Relaxed structures: GaAs0.875Sb0.125/In0.1875Al0.6875Ga0.125As on GaAs(001)

Each layer is strained to the substrate's lattice, and an alloy is one quasirandom cell.

A superlattice of the two layers (Al17As45Ga26In5Sb3), relaxed in r2SCAN:
96
Lattice="7.9917 0 0 0 7.9917 0 0 0 34.7576" pbc="T T T"
Ga 0.073 4.02 0.685
Ga 3.918 4.019 0.722
Ga 4.004 7.972 0.768
Ga 7.985 7.976 0.764
As 1.989 4.003 2.188
Sb 6 4.027 2.22
As 2 7.987 2.181
As 5.994 7.97 2.21
Ga 2.005 1.994 3.6
Ga 1.996 6 3.625
Ga 5.987 1.914 3.682
Ga 5.998 6.089 3.743
As 0.018 1.982 5.034
As 3.979 1.984 5.075
As 0.027 6.013 5.098
As 3.972 6.012 5.097
Ga 0.018 0.031 6.482
Ga 3.98 0.007 6.517
Ga 0.005 3.968 6.461
Ga 3.996 3.993 6.496
As 1.978 0.024 7.901
As 6.016 0.021 7.9
As 1.981 3.976 7.906
As 6.016 3.974 7.903
Ga 1.992 1.98 9.345
Ga 1.916 6.013 9.265
Ga 6.091 5.996 9.283
Ga 6.002 1.995 9.369
As 0.019 1.981 10.787
As 3.978 1.958 10.771
As 0.022 6.015 10.784
Sb 3.989 6.015 10.781
Ga 3.89 3.888 12.211
Ga 0.082 3.994 12.169
Ga 0.007 0.009 12.258
Ga 3.996 0.086 12.342
As 1.983 0.021 13.732
As 6.014 0.036 13.73
As 1.989 3.974 13.695
Sb 5.983 3.97 13.68
Ga 2.017 5.983 15.119
Ga 6 1.936 15.249
Ga 1.99 2.008 15.165
Ga 5.97 6.067 15.165
As 7.989 5.915 16.511
As 3.974 1.983 16.64
As 0.021 2.071 16.6
As 3.995 6.012 16.601
Al 4.011 4.012 18.032
Al 7.973 4.023 18.042
In 0.006 7.96 18.087
Al 3.991 7.978 18.064
As 1.998 4.105 19.423
As 5.99 3.99 19.502
As 5.89 0.008 19.596
As 2.106 7.89 19.564
In 2.009 2.035 20.998
Al 5.976 2.014 20.989
Al 2.015 5.963 21.006
Al 5.974 5.976 20.953
As 4.019 5.971 22.415
As 7.966 5.979 22.384
As 4.095 2.006 22.53
As 7.891 2 22.503
Al 4.028 4.022 23.875
Al 7.952 4.023 23.871
Al 4.026 7.952 23.865
Ga 7.953 7.95 23.865
As 2.003 4.085 25.214
As 1.997 7.9 25.234
As 5.981 4.002 25.325
As 5.985 7.98 25.345
Ga 2.014 5.98 26.744
Al 5.981 5.977 26.742
In 2.018 2.008 26.761
Al 5.978 2.012 26.754
As 7.978 5.894 28.116
As 7.889 2.098 28.235
As 4.018 5.991 28.198
As 4.103 1.998 28.317
Al 4.03 4.03 29.684
Al 7.959 4.035 29.687
Al 4.044 7.957 29.672
In 7.937 7.955 29.68
As 1.998 4.098 31.044
As 2.096 7.888 31.09
As 5.993 4.021 31.176
As 5.887 7.98 31.272
In 2.015 1.996 32.573
Al 5.977 2.024 32.63
Al 2.017 5.996 32.583
Al 5.977 5.978 32.658
As 0.028 6.017 34.021
As 4.069 2 34.138
As 7.92 1.985 34.102
As 3.969 5.995 34.056
